Relaxed structures from a DFT study of an adlayer of atomic H on Sc/Si-terminated ScSi(010) (axes c < a < b)

They can include metastable forms and reference structures, such as a clean host or a free molecule. Learned potentials proposed many of the starting structures, and made any amorphous part.

A slab (HSc32Si32), relaxed in rev-vdW-DF2 with the first 32 atoms held:
65
Lattice="10.8048 0 0 -0.896 10.7675 0 0 0 22.5" pbc="T T F"
Sc 0.619 0.673 6
Sc 6.022 0.673 6
Sc 3.096 3.365 6
Sc 8.499 3.365 6
Sc 0.171 6.057 6
Sc 5.574 6.057 6
Sc 2.648 8.749 6
Sc 8.051 8.749 6
Si 3.321 0.673 6.562
Si 8.723 0.673 6.562
Si 0.395 3.365 6.562
Si 5.798 3.365 6.562
Si 2.873 6.057 6.562
Si 8.275 6.057 6.562
Si -0.053 8.749 6.562
Si 5.35 8.749 6.562
Si 4.559 2.019 8.182
Si 9.961 2.019 8.182
Si 1.634 4.711 8.182
Si 7.036 4.711 8.182
Si 4.111 7.403 8.182
Si 9.514 7.403 8.182
Si 1.186 10.095 8.182
Si 6.588 10.095 8.182
Sc 1.858 2.019 8.744
Sc 7.26 2.019 8.744
Sc 4.335 4.711 8.744
Sc 9.738 4.711 8.744
Sc 1.41 7.403 8.744
Sc 6.812 7.403 8.744
Sc 3.887 10.095 8.744
Sc 9.289 10.095 8.744
Sc 4.56 2.019 10.937
Sc 9.962 2.019 10.939
Sc 1.655 4.692 10.924
Sc 4.111 7.403 10.939
Sc 9.514 7.403 10.95
Sc 6.568 10.113 10.925
Sc 7.055 4.731 10.957
Sc 1.168 10.074 10.957
Si 1.859 1.998 11.506
Si 7.261 2.041 11.506
Si 4.358 4.713 11.507
Si 9.749 4.705 11.495
Si 1.418 7.394 11.495
Si 6.806 7.413 11.495
Si 3.866 10.094 11.507
Si 9.28 10.102 11.495
Si 0.237 5.998 13.076
Si 7.988 8.808 13.075
Si 0.61 0.635 13.179
Si 6.005 0.69 13.16
Si 3.115 3.349 13.16
Si 8.51 3.404 13.179
Si 5.613 6.071 13.179
Si 2.611 8.735 13.179
Sc 3.308 0.659 13.593
Sc 8.706 0.696 13.572
Sc 0.415 3.344 13.572
Sc 5.813 3.382 13.594
Sc 2.898 6.041 13.573
Sc 5.327 8.766 13.572
Sc 8.405 6.198 13.693
Sc -0.182 8.608 13.695
H 9.51 7.404 14.944

A slab (HSc32Si32), relaxed in rev-vdW-DF2 with the first 32 atoms held:
65
Lattice="10.8048 0 0 -0.896 10.7675 0 0 0 22.5" pbc="T T F"
Sc 0.619 0.673 6
Sc 6.022 0.673 6
Sc 3.096 3.365 6
Sc 8.499 3.365 6
Sc 0.171 6.057 6
Sc 5.574 6.057 6
Sc 2.648 8.749 6
Sc 8.051 8.749 6
Si 3.321 0.673 6.562
Si 8.723 0.673 6.562
Si 0.395 3.365 6.562
Si 5.798 3.365 6.562
Si 2.873 6.057 6.562
Si 8.275 6.057 6.562
Si -0.053 8.749 6.562
Si 5.35 8.749 6.562
Si 4.559 2.019 8.182
Si 9.961 2.019 8.182
Si 1.634 4.711 8.182
Si 7.036 4.711 8.182
Si 4.111 7.403 8.182
Si 9.514 7.403 8.182
Si 1.186 10.095 8.182
Si 6.588 10.095 8.182
Sc 1.858 2.019 8.744
Sc 7.26 2.019 8.744
Sc 4.335 4.711 8.744
Sc 9.738 4.711 8.744
Sc 1.41 7.403 8.744
Sc 6.812 7.403 8.744
Sc 3.887 10.095 8.744
Sc 9.289 10.095 8.744
Sc 4.524 2.018 10.94
Sc 9.949 2.008 10.932
Sc 1.645 4.725 10.933
Sc 7.03 4.694 10.932
Sc 4.151 7.4 10.941
Sc 9.53 7.412 10.932
Sc 1.184 10.131 10.941
Sc 6.595 10.056 10.94
Si 7.24 1.994 11.455
Si 1.826 2.05 11.528
Si 4.337 4.71 11.518
Si 9.739 4.711 11.513
Si 1.434 7.428 11.456
Si 6.848 7.371 11.53
Si 3.889 10.094 11.486
Si 9.291 10.095 11.518
Si 6.014 0.664 13.142
Si 8.43 3.289 13.089
Si 0.243 6.136 13.088
Si 2.659 8.76 13.144
Si 0.602 0.719 13.194
Si 3.053 3.38 13.193
Si 5.621 6.043 13.195
Si 8.07 8.706 13.194
Sc 3.319 0.677 13.575
Sc 8.704 0.651 13.569
Sc 5.779 3.341 13.568
Sc 2.897 6.079 13.57
Sc 5.356 8.745 13.575
Sc -0.03 8.773 13.569
Sc 0.277 3.478 13.686
Sc 8.399 5.945 13.688
H 9.743 4.713 14.761

A slab (H3Sc32Si32), relaxed in rev-vdW-DF2 with the first 32 atoms held:
67
Lattice="10.8048 0 0 -0.896 10.7675 0 0 0 22.5" pbc="T T F"
Sc 0.619 0.673 6
Sc 6.022 0.673 6
Sc 3.096 3.365 6
Sc 8.499 3.365 6
Sc 0.171 6.057 6
Sc 5.574 6.057 6
Sc 2.648 8.749 6
Sc 8.051 8.749 6
Si 3.321 0.673 6.562
Si 8.723 0.673 6.562
Si 0.395 3.365 6.562
Si 5.798 3.365 6.562
Si 2.873 6.057 6.562
Si 8.275 6.057 6.562
Si -0.053 8.749 6.562
Si 5.35 8.749 6.562
Si 4.559 2.019 8.182
Si 9.961 2.019 8.182
Si 1.634 4.711 8.182
Si 7.036 4.711 8.182
Si 4.111 7.403 8.182
Si 9.514 7.403 8.182
Si 1.186 10.095 8.182
Si 6.588 10.095 8.182
Sc 1.858 2.019 8.744
Sc 7.26 2.019 8.744
Sc 4.335 4.711 8.744
Sc 9.738 4.711 8.744
Sc 1.41 7.403 8.744
Sc 6.812 7.403 8.744
Sc 3.887 10.095 8.744
Sc 9.289 10.095 8.744
Sc 9.962 2.017 10.927
Sc 7.015 4.73 10.937
Sc 4.112 7.401 10.909
Sc 1.21 10.073 10.937
Sc 4.56 2.017 10.97
Sc 1.612 4.685 10.952
Sc 9.515 7.401 10.97
Sc 6.613 10.118 10.953
Si 1.881 2.019 11.49
Si 7.239 2.016 11.49
Si 4.307 4.696 11.511
Si 9.739 4.731 11.49
Si 1.401 7.371 11.511
Si 6.824 7.432 11.511
Si 3.918 10.106 11.511
Si 9.291 10.071 11.49
Si 0.635 0.658 12.991
Si 8.485 3.377 12.991
Si 5.513 6.112 13.074
Si 2.712 8.691 13.075
Si 6.037 0.711 13.209
Si 3.083 3.325 13.209
Si 0.135 6.038 13.209
Si 8.09 8.764 13.209
Sc 2.855 6.035 13.586
Sc 5.37 8.767 13.586
Sc 3.228 0.532 13.707
Sc 8.846 0.804 13.691
Sc 0.274 3.231 13.691
Sc 5.892 3.504 13.707
Sc 8.144 5.951 13.707
Sc 0.08 8.852 13.707
H 9.96 2.019 14.9
H 7.027 4.718 14.91
H 1.191 10.09 14.91

A slab (H3Sc32Si32), relaxed in rev-vdW-DF2 with the first 32 atoms held:
67
Lattice="10.8048 0 0 -0.896 10.7675 0 0 0 22.5" pbc="T T F"
Sc 0.619 0.673 6
Sc 6.022 0.673 6
Sc 3.096 3.365 6
Sc 8.499 3.365 6
Sc 0.171 6.057 6
Sc 5.574 6.057 6
Sc 2.648 8.749 6
Sc 8.051 8.749 6
Si 3.321 0.673 6.562
Si 8.723 0.673 6.562
Si 0.395 3.365 6.562
Si 5.798 3.365 6.562
Si 2.873 6.057 6.562
Si 8.275 6.057 6.562
Si -0.053 8.749 6.562
Si 5.35 8.749 6.562
Si 4.559 2.019 8.182
Si 9.961 2.019 8.182
Si 1.634 4.711 8.182
Si 7.036 4.711 8.182
Si 4.111 7.403 8.182
Si 9.514 7.403 8.182
Si 1.186 10.095 8.182
Si 6.588 10.095 8.182
Sc 1.858 2.019 8.744
Sc 7.26 2.019 8.744
Sc 4.335 4.711 8.744
Sc 9.738 4.711 8.744
Sc 1.41 7.403 8.744
Sc 6.812 7.403 8.744
Sc 3.887 10.095 8.744
Sc 9.289 10.095 8.744
Sc 4.54 1.998 10.925
Sc 1.633 4.71 10.948
Sc 7.036 4.711 10.934
Sc 9.53 7.421 10.924
Sc 1.185 10.094 10.945
Sc 6.588 10.094 10.949
Sc 9.94 2.036 10.952
Sc 4.13 7.383 10.952
Si 1.836 2.015 11.493
Si 7.25 2.024 11.511
Si 4.341 4.701 11.511
Si 9.732 4.72 11.51
Si 1.43 7.407 11.492
Si 6.821 7.397 11.51
Si 3.885 10.073 11.493
Si 9.292 10.115 11.492
Si 5.932 0.704 13.087
Si 0.526 0.758 13.103
Si 3.135 3.279 13.086
Si 0.132 6.142 13.087
Si 2.741 8.663 13.103
Si 8.14 8.717 13.086
Si 8.511 3.354 13.195
Si 5.562 6.067 13.195
Sc 5.795 3.361 13.587
Sc 8.278 6.061 13.586
Sc 3.181 0.522 13.698
Sc 8.576 0.559 13.711
Sc 0.495 3.519 13.707
Sc 2.771 5.901 13.71
Sc 0.084 8.896 13.696
Sc 5.495 8.861 13.707
H 1.636 4.71 14.943
H 1.186 10.094 14.948
H 6.587 10.095 14.943

A slab (H3Sc32Si32), relaxed in rev-vdW-DF2 with the first 32 atoms held:
67
Lattice="10.8048 0 0 -0.896 10.7675 0 0 0 22.5" pbc="T T F"
Sc 0.619 0.673 6
Sc 6.022 0.673 6
Sc 3.096 3.365 6
Sc 8.499 3.365 6
Sc 0.171 6.057 6
Sc 5.574 6.057 6
Sc 2.648 8.749 6
Sc 8.051 8.749 6
Si 3.321 0.673 6.562
Si 8.723 0.673 6.562
Si 0.395 3.365 6.562
Si 5.798 3.365 6.562
Si 2.873 6.057 6.562
Si 8.275 6.057 6.562
Si -0.053 8.749 6.562
Si 5.35 8.749 6.562
Si 4.559 2.019 8.182
Si 9.961 2.019 8.182
Si 1.634 4.711 8.182
Si 7.036 4.711 8.182
Si 4.111 7.403 8.182
Si 9.514 7.403 8.182
Si 1.186 10.095 8.182
Si 6.588 10.095 8.182
Sc 1.858 2.019 8.744
Sc 7.26 2.019 8.744
Sc 4.335 4.711 8.744
Sc 9.738 4.711 8.744
Sc 1.41 7.403 8.744
Sc 6.812 7.403 8.744
Sc 3.887 10.095 8.744
Sc 9.289 10.095 8.744
Sc 10.013 2.001 10.94
Sc 7.014 4.761 10.94
Sc 4.075 7.412 10.914
Sc 1.198 10.06 10.914
Sc 4.593 2.05 10.951
Sc 1.617 4.652 10.957
Sc 9.455 7.381 10.957
Sc 6.616 10.131 10.951
Si 7.28 2.041 11.43
Si 1.917 1.981 11.531
Si 4.309 4.719 11.527
Si 9.738 4.712 11.466
Si 1.365 7.355 11.469
Si 6.769 7.459 11.531
Si 3.906 10.116 11.523
Si 9.299 10.07 11.527
Si 8.502 3.368 12.977
Si 0.739 0.586 13.108
Si 6.143 0.805 13.12
Si 5.476 6.169 13.108
Si 2.58 8.675 13.081
Si 3.113 3.325 13.225
Si 0.111 5.992 13.179
Si 8.009 8.762 13.225
Sc 2.812 6.039 13.582
Sc -0.067 8.688 13.582
Sc 3.48 0.559 13.708
Sc 8.883 0.805 13.698
Sc 0.293 3.213 13.693
Sc 5.915 3.536 13.698
Sc 8.132 5.942 13.693
Sc 5.222 8.899 13.708
H 3.916 10.126 14.792
H 9.968 2.034 14.924
H 7.05 4.719 14.924

A slab (H3Sc32Si32), relaxed in rev-vdW-DF2 with the first 32 atoms held:
67
Lattice="10.8048 0 0 -0.896 10.7675 0 0 0 22.5" pbc="T T F"
Sc 0.619 0.673 6
Sc 6.022 0.673 6
Sc 3.096 3.365 6
Sc 8.499 3.365 6
Sc 0.171 6.057 6
Sc 5.574 6.057 6
Sc 2.648 8.749 6
Sc 8.051 8.749 6
Si 3.321 0.673 6.562
Si 8.723 0.673 6.562
Si 0.395 3.365 6.562
Si 5.798 3.365 6.562
Si 2.873 6.057 6.562
Si 8.275 6.057 6.562
Si -0.053 8.749 6.562
Si 5.35 8.749 6.562
Si 4.559 2.019 8.182
Si 9.961 2.019 8.182
Si 1.634 4.711 8.182
Si 7.036 4.711 8.182
Si 4.111 7.403 8.182
Si 9.514 7.403 8.182
Si 1.186 10.095 8.182
Si 6.588 10.095 8.182
Sc 1.858 2.019 8.744
Sc 7.26 2.019 8.744
Sc 4.335 4.711 8.744
Sc 9.738 4.711 8.744
Sc 1.41 7.403 8.744
Sc 6.812 7.403 8.744
Sc 3.887 10.095 8.744
Sc 9.289 10.095 8.744
Sc 9.985 1.997 10.924
Sc 1.676 4.714 10.941
Sc 4.09 7.42 10.938
Sc 1.142 10.092 10.94
Sc 6.546 10.095 10.94
Sc 4.583 2.043 10.957
Sc 7.077 4.716 10.953
Sc 9.493 7.378 10.964
Si 6.799 7.421 11.448
Si 1.882 2.019 11.518
Si 7.274 2.018 11.515
Si 4.357 4.714 11.493
Si 9.782 4.691 11.483
Si 1.387 7.4 11.498
Si 3.853 10.118 11.515
Si 9.256 10.072 11.514
Si 5.62 6.073 13.003
Si 8.588 3.336 13.095
Si 0.233 5.997 13.107
Si 7.934 8.749 13.105
Si 2.526 8.807 13.096
Si 0.609 0.629 13.182
Si 6.006 0.691 13.197
Si 3.166 3.404 13.197
Sc 3.303 0.697 13.609
Sc 8.713 0.659 13.587
Sc 0.451 3.337 13.586
Sc 5.964 3.513 13.722
Sc 3.008 6.192 13.694
Sc -0.238 8.597 13.726
Sc 5.179 8.646 13.695
Sc 8.299 6.044 13.792
H 7.079 4.759 14.922
H 4.114 7.4 14.922
H 9.47 7.36 14.949

A slab (H6Sc32Si32), relaxed in rev-vdW-DF2 with the first 32 atoms held:
70
Lattice="10.8048 0 0 -0.896 10.7675 0 0 0 22.5" pbc="T T F"
Sc 0.619 0.673 6
Sc 6.022 0.673 6
Sc 3.096 3.365 6
Sc 8.499 3.365 6
Sc 0.171 6.057 6
Sc 5.574 6.057 6
Sc 2.648 8.749 6
Sc 8.051 8.749 6
Si 3.321 0.673 6.562
Si 8.723 0.673 6.562
Si 0.395 3.365 6.562
Si 5.798 3.365 6.562
Si 2.873 6.057 6.562
Si 8.275 6.057 6.562
Si -0.053 8.749 6.562
Si 5.35 8.749 6.562
Si 4.559 2.019 8.182
Si 9.961 2.019 8.182
Si 1.634 4.711 8.182
Si 7.036 4.711 8.182
Si 4.111 7.403 8.182
Si 9.514 7.403 8.182
Si 1.186 10.095 8.182
Si 6.588 10.095 8.182
Sc 1.858 2.019 8.744
Sc 7.26 2.019 8.744
Sc 4.335 4.711 8.744
Sc 9.738 4.711 8.744
Sc 1.41 7.403 8.744
Sc 6.812 7.403 8.744
Sc 3.887 10.095 8.744
Sc 9.289 10.095 8.744
Sc 4.535 1.999 10.945
Sc 1.614 4.769 10.939
Sc 9.53 7.429 10.908
Sc 6.607 10.033 10.942
Sc 9.938 2.037 10.953
Sc 7.007 4.645 10.957
Sc 4.127 7.385 10.96
Sc 1.205 10.159 10.965
Si 1.823 2.068 11.415
Si 7.259 1.976 11.472
Si 4.329 4.709 11.526
Si 6.826 7.327 11.506
Si 1.428 7.474 11.463
Si 3.895 10.063 11.485
Si 9.709 4.72 11.565
Si 9.313 10.118 11.557
Si 6.028 0.633 13.024
Si 3.017 3.352 13.024
Si 0.16 6.266 13.045
Si 0.627 0.894 13.083
Si 8.102 8.608 13.059
Si 2.697 8.735 13.126
Si 8.404 3.228 13.163
Si 5.579 6.01 13.224
Sc 5.634 3.204 13.723
Sc 8.358 5.94 13.727
Sc 2.77 5.958 13.713
Sc 5.482 8.812 13.71
Sc 8.697 0.428 13.826
Sc 3.328 0.691 13.808
Sc 0.359 3.692 13.855
Sc 0.003 9.086 13.864
H 9.677 4.81 14.817
H 9.318 10.173 14.787
H 4.517 1.984 14.906
H 6.578 9.988 14.937
H 1.638 4.841 14.957
H 1.228 10.265 14.99

A slab (H6Sc32Si32), relaxed in rev-vdW-DF2 with the first 32 atoms held:
70
Lattice="10.8048 0 0 -0.896 10.7675 0 0 0 22.5" pbc="T T F"
Sc 0.619 0.673 6
Sc 6.022 0.673 6
Sc 3.096 3.365 6
Sc 8.499 3.365 6
Sc 0.171 6.057 6
Sc 5.574 6.057 6
Sc 2.648 8.749 6
Sc 8.051 8.749 6
Si 3.321 0.673 6.562
Si 8.723 0.673 6.562
Si 0.395 3.365 6.562
Si 5.798 3.365 6.562
Si 2.873 6.057 6.562
Si 8.275 6.057 6.562
Si -0.053 8.749 6.562
Si 5.35 8.749 6.562
Si 4.559 2.019 8.182
Si 9.961 2.019 8.182
Si 1.634 4.711 8.182
Si 7.036 4.711 8.182
Si 4.111 7.403 8.182
Si 9.514 7.403 8.182
Si 1.186 10.095 8.182
Si 6.588 10.095 8.182
Sc 1.858 2.019 8.744
Sc 7.26 2.019 8.744
Sc 4.335 4.711 8.744
Sc 9.738 4.711 8.744
Sc 1.41 7.403 8.744
Sc 6.812 7.403 8.744
Sc 3.887 10.095 8.744
Sc 9.289 10.095 8.744
Sc 4.561 1.992 10.927
Sc 1.583 4.687 10.94
Sc 9.522 7.419 10.924
Sc 6.628 10.133 10.935
Sc 9.961 2.047 10.979
Sc 6.999 4.733 10.96
Sc 4.112 7.389 10.983
Sc 1.238 10.077 10.958
Si 9.354 10.135 11.434
Si 1.848 1.981 11.465
Si 7.273 2.064 11.504
Si 4.312 4.71 11.48
Si 9.677 4.72 11.49
Si 1.432 7.4 11.538
Si 6.796 7.41 11.542
Si 3.919 10.055 11.538
Si 6.085 0.668 13.033
Si 3.047 3.348 12.997
Si 0.129 6.029 13.032
Si 8.121 8.862 12.961
Si 0.685 0.627 13.118
Si 8.427 3.461 13.152
Si 5.48 5.996 13.173
Si 2.701 8.725 13.247
Sc 3.455 0.777 13.708
Sc 5.651 3.256 13.709
Sc 2.728 5.902 13.737
Sc -0.119 8.636 13.709
Sc 8.778 0.736 13.828
Sc 0.363 3.334 13.818
Sc 8.284 6.322 13.815
Sc 5.601 8.832 13.83
H 6.838 7.46 14.718
H 4.54 2.021 14.894
H 9.983 2.034 14.944
H 1.586 4.643 14.89
H 9.521 7.516 14.917
H 6.738 10.164 14.911

A slab (H6Sc32Si32), relaxed in rev-vdW-DF2 with the first 32 atoms held:
70
Lattice="10.8048 0 0 -0.896 10.7675 0 0 0 22.5" pbc="T T F"
Sc 0.619 0.673 6
Sc 6.022 0.673 6
Sc 3.096 3.365 6
Sc 8.499 3.365 6
Sc 0.171 6.057 6
Sc 5.574 6.057 6
Sc 2.648 8.749 6
Sc 8.051 8.749 6
Si 3.321 0.673 6.562
Si 8.723 0.673 6.562
Si 0.395 3.365 6.562
Si 5.798 3.365 6.562
Si 2.873 6.057 6.562
Si 8.275 6.057 6.562
Si -0.053 8.749 6.562
Si 5.35 8.749 6.562
Si 4.559 2.019 8.182
Si 9.961 2.019 8.182
Si 1.634 4.711 8.182
Si 7.036 4.711 8.182
Si 4.111 7.403 8.182
Si 9.514 7.403 8.182
Si 1.186 10.095 8.182
Si 6.588 10.095 8.182
Sc 1.858 2.019 8.744
Sc 7.26 2.019 8.744
Sc 4.335 4.711 8.744
Sc 9.738 4.711 8.744
Sc 1.41 7.403 8.744
Sc 6.812 7.403 8.744
Sc 3.887 10.095 8.744
Sc 9.289 10.095 8.744
Sc 4.562 2.036 10.94
Sc 9.953 2.001 10.934
Sc 7.086 4.688 10.94
Sc 9.514 7.368 10.946
Sc 1.149 10.112 10.938
Sc 1.671 4.742 10.968
Sc 4.107 7.434 10.955
Sc 6.536 10.067 10.968
Si 4.369 4.725 11.43
Si 1.855 2.043 11.54
Si 7.258 1.992 11.54
Si 9.787 4.684 11.542
Si 1.397 7.418 11.509
Si 6.825 7.386 11.464
Si 3.847 10.133 11.49
Si 9.245 10.063 11.475
Si 5.559 6.074 13.011
Si 0.46 0.688 13.05
Si 5.897 0.706 13.142
Si 8.618 3.266 13.136
Si 3.248 3.419 13.06
Si 0.161 6.104 13.145
Si 8.069 8.657 13.104
Si 2.642 8.779 13.051
Sc 8.548 0.488 13.746
Sc 5.95 3.492 13.717
Sc 8.174 5.908 13.713
Sc 0.02 8.878 13.716
Sc 3.045 0.66 13.836
Sc 2.907 6.094 13.826
Sc 5.33 8.733 13.817
Sc 0.686 3.443 13.861
H 1.871 2.05 14.805
H 7.033 4.734 14.917
H 4.133 7.41 14.9
H 6.532 10.028 14.936
H 1.071 10.09 14.949
H 1.793 4.766 14.966

A slab (H6Sc32Si32), relaxed in rev-vdW-DF2 with the first 32 atoms held:
70
Lattice="10.8048 0 0 -0.896 10.7675 0 0 0 22.5" pbc="T T F"
Sc 0.619 0.673 6
Sc 6.022 0.673 6
Sc 3.096 3.365 6
Sc 8.499 3.365 6
Sc 0.171 6.057 6
Sc 5.574 6.057 6
Sc 2.648 8.749 6
Sc 8.051 8.749 6
Si 3.321 0.673 6.562
Si 8.723 0.673 6.562
Si 0.395 3.365 6.562
Si 5.798 3.365 6.562
Si 2.873 6.057 6.562
Si 8.275 6.057 6.562
Si -0.053 8.749 6.562
Si 5.35 8.749 6.562
Si 4.559 2.019 8.182
Si 9.961 2.019 8.182
Si 1.634 4.711 8.182
Si 7.036 4.711 8.182
Si 4.111 7.403 8.182
Si 9.514 7.403 8.182
Si 1.186 10.095 8.182
Si 6.588 10.095 8.182
Sc 1.858 2.019 8.744
Sc 7.26 2.019 8.744
Sc 4.335 4.711 8.744
Sc 9.738 4.711 8.744
Sc 1.41 7.403 8.744
Sc 6.812 7.403 8.744
Sc 3.887 10.095 8.744
Sc 9.289 10.095 8.744
Sc 10.007 2.068 10.943
Sc 6.994 4.751 10.939
Sc 4.063 7.35 10.916
Sc 1.229 10.056 10.939
Sc 4.598 1.97 10.96
Sc 1.584 4.657 10.959
Sc 9.462 7.437 10.96
Sc 6.63 10.139 10.961
Si 1.917 1.986 11.46
Si 7.284 2.04 11.486
Si 4.286 4.659 11.478
Si 9.7 4.767 11.46
Si 1.362 7.349 11.478
Si 9.309 10.12 11.486
Si 6.764 7.455 11.558
Si 3.944 10.051 11.558
Si 0.681 0.693 13.018
Si 8.514 3.428 13.018
Si 3.143 3.229 13.123
Si 0.032 6.092 13.123
Si 5.394 6.053 13.052
Si 2.66 8.57 13.053
Si 6.133 0.742 13.175
Si 8.111 8.866 13.175
Sc 8.887 0.852 13.728
Sc 5.902 3.48 13.71
Sc 2.681 5.849 13.731
Sc 0.053 8.863 13.71
Sc 3.336 0.395 13.806
Sc 0.398 3.368 13.796
Sc 7.996 6.05 13.806
Sc 5.348 8.746 13.794
H 6.703 7.468 14.665
H 3.962 9.992 14.662
H 10.018 2.08 14.905
H 1.574 4.646 14.949
H 6.952 4.715 14.941
H 1.197 10.012 14.941

A slab (H8Sc32Si32), relaxed in rev-vdW-DF2 with the first 32 atoms held:
72
Lattice="10.8048 0 0 -0.896 10.7675 0 0 0 22.5" pbc="T T F"
Sc 0.619 0.673 6
Sc 6.022 0.673 6
Sc 3.096 3.365 6
Sc 8.499 3.365 6
Sc 0.171 6.057 6
Sc 5.574 6.057 6
Sc 2.648 8.749 6
Sc 8.051 8.749 6
Si 3.321 0.673 6.562
Si 8.723 0.673 6.562
Si 0.395 3.365 6.562
Si 5.798 3.365 6.562
Si 2.873 6.057 6.562
Si 8.275 6.057 6.562
Si -0.053 8.749 6.562
Si 5.35 8.749 6.562
Si 4.559 2.019 8.182
Si 9.961 2.019 8.182
Si 1.634 4.711 8.182
Si 7.036 4.711 8.182
Si 4.111 7.403 8.182
Si 9.514 7.403 8.182
Si 1.186 10.095 8.182
Si 6.588 10.095 8.182
Sc 1.858 2.019 8.744
Sc 7.26 2.019 8.744
Sc 4.335 4.711 8.744
Sc 9.738 4.711 8.744
Sc 1.41 7.403 8.744
Sc 6.812 7.403 8.744
Sc 3.887 10.095 8.744
Sc 9.289 10.095 8.744
Sc 4.559 2.019 10.909
Sc 1.634 4.711 10.909
Sc 9.513 7.403 10.909
Sc 6.588 10.095 10.909
Sc 9.961 2.019 11.032
Sc 7.036 4.711 11.031
Sc 4.111 7.402 11.032
Sc 1.186 10.095 11.032
Si 4.345 4.722 11.435
Si 9.727 4.699 11.435
Si 3.876 10.083 11.435
Si 9.3 10.106 11.435
Si 1.838 1.997 11.507
Si 7.28 2.041 11.507
Si 1.43 7.425 11.507
Si 6.792 7.381 11.507
Si 5.99 0.638 12.95
Si 0.139 6.022 12.95
Si 8.083 8.783 12.95
Si 3.128 3.4 12.95
Si 0.557 0.605 13.256
Si 8.561 3.432 13.256
Si 5.511 5.989 13.256
Si 2.71 8.816 13.256
Sc 8.576 0.586 13.751
Sc 3.395 0.826 13.751
Sc 5.723 3.212 13.751
Sc 0.541 3.452 13.751
Sc 2.726 5.969 13.751
Sc 8.35 6.209 13.751
Sc -0.128 8.596 13.751
Sc 5.496 8.836 13.751
H 1.571 1.707 14.353
H 7.547 2.331 14.353
H 6.525 7.091 14.353
H 1.696 7.715 14.353
H 4.559 2.018 14.923
H 1.633 4.711 14.923
H 9.514 7.402 14.923
H 6.588 10.095 14.923

A slab (H8Sc32Si32), relaxed in rev-vdW-DF2 with the first 32 atoms held:
72
Lattice="10.8048 0 0 -0.896 10.7675 0 0 0 22.5" pbc="T T F"
Sc 0.619 0.673 6
Sc 6.022 0.673 6
Sc 3.096 3.365 6
Sc 8.499 3.365 6
Sc 0.171 6.057 6
Sc 5.574 6.057 6
Sc 2.648 8.749 6
Sc 8.051 8.749 6
Si 3.321 0.673 6.562
Si 8.723 0.673 6.562
Si 0.395 3.365 6.562
Si 5.798 3.365 6.562
Si 2.873 6.057 6.562
Si 8.275 6.057 6.562
Si -0.053 8.749 6.562
Si 5.35 8.749 6.562
Si 4.559 2.019 8.182
Si 9.961 2.019 8.182
Si 1.634 4.711 8.182
Si 7.036 4.711 8.182
Si 4.111 7.403 8.182
Si 9.514 7.403 8.182
Si 1.186 10.095 8.182
Si 6.588 10.095 8.182
Sc 1.858 2.019 8.744
Sc 7.26 2.019 8.744
Sc 4.335 4.711 8.744
Sc 9.738 4.711 8.744
Sc 1.41 7.403 8.744
Sc 6.812 7.403 8.744
Sc 3.887 10.095 8.744
Sc 9.289 10.095 8.744
Sc 4.556 1.999 10.927
Sc 1.597 4.682 10.918
Sc 9.513 7.427 10.923
Sc 6.63 10.116 10.918
Sc 9.959 2.054 10.956
Sc 7.008 4.723 10.982
Sc 4.109 7.39 11.009
Sc 1.24 10.073 11.026
Si 3.942 10.079 11.439
Si 9.341 10.149 11.443
Si 1.837 1.987 11.48
Si 7.278 2.06 11.508
Si 4.325 4.707 11.493
Si 9.677 4.715 11.501
Si 1.411 7.375 11.46
Si 6.8 7.399 11.556
Si 6.037 0.673 12.983
Si 3.086 3.311 13.003
Si 0.121 6.077 12.989
Si 8.155 8.83 12.973
Si 0.588 0.715 13.144
Si 2.745 8.694 13.094
Si 8.475 3.416 13.237
Si 5.504 5.971 13.2
Sc 8.628 0.607 13.714
Sc 5.665 3.22 13.743
Sc 0.484 3.497 13.713
Sc 2.729 5.917 13.711
Sc 3.348 0.631 13.819
Sc 8.332 6.303 13.827
Sc 0.018 8.755 13.829
Sc 5.582 8.822 13.827
H 1.958 7.802 14.304
H 3.598 9.553 14.292
H 6.859 7.463 14.667
H 4.535 1.954 14.899
H 1.602 4.707 14.9
H 9.58 7.516 14.922
H 1.254 10.069 14.918
H 6.674 10.147 14.924

A slab (H8Sc32Si32), relaxed in rev-vdW-DF2 with the first 32 atoms held:
72
Lattice="10.8048 0 0 -0.896 10.7675 0 0 0 22.5" pbc="T T F"
Sc 0.619 0.673 6
Sc 6.022 0.673 6
Sc 3.096 3.365 6
Sc 8.499 3.365 6
Sc 0.171 6.057 6
Sc 5.574 6.057 6
Sc 2.648 8.749 6
Sc 8.051 8.749 6
Si 3.321 0.673 6.562
Si 8.723 0.673 6.562
Si 0.395 3.365 6.562
Si 5.798 3.365 6.562
Si 2.873 6.057 6.562
Si 8.275 6.057 6.562
Si -0.053 8.749 6.562
Si 5.35 8.749 6.562
Si 4.559 2.019 8.182
Si 9.961 2.019 8.182
Si 1.634 4.711 8.182
Si 7.036 4.711 8.182
Si 4.111 7.403 8.182
Si 9.514 7.403 8.182
Si 1.186 10.095 8.182
Si 6.588 10.095 8.182
Sc 1.858 2.019 8.744
Sc 7.26 2.019 8.744
Sc 4.335 4.711 8.744
Sc 9.738 4.711 8.744
Sc 1.41 7.403 8.744
Sc 6.812 7.403 8.744
Sc 3.887 10.095 8.744
Sc 9.289 10.095 8.744
Sc 4.591 2.003 10.946
Sc 10.003 2.049 10.946
Sc 6.995 4.724 10.928
Sc 4.059 7.372 10.922
Sc 1.237 10.073 10.925
Sc 1.59 4.669 10.966
Sc 9.45 7.425 10.996
Sc 6.643 10.113 11.013
Si 7.281 2.033 11.444
Si 1.917 2.001 11.45
Si 4.289 4.686 11.512
Si 9.701 4.742 11.48
Si 1.361 7.368 11.486
Si 6.739 7.406 11.488
Si 9.344 10.121 11.462
Si 3.933 10.075 11.56
Si 0.687 0.714 13.003
Si 8.514 3.348 13.018
Si 6.086 0.808 13.095
Si 3.13 3.242 13.131
Si 0.062 6.081 13.129
Si 5.424 6.121 13.087
Si 2.683 8.588 13.063
Si 8.093 8.745 13.091
Sc 5.901 3.514 13.721
Sc 2.691 5.864 13.749
Sc 8.08 5.965 13.713
Sc 0.057 8.88 13.714
Sc 3.331 0.407 13.828
Sc 8.808 0.693 13.842
Sc 0.381 3.351 13.829
Sc 5.442 8.975 13.877
H 7.266 7.868 14.324
H 8.96 9.589 14.298
H 3.939 10.078 14.74
H 9.999 2.023 14.923
H 7.016 4.725 14.927
H 1.577 4.643 14.953
H 1.179 10.027 14.958
H 6.686 10.197 14.965
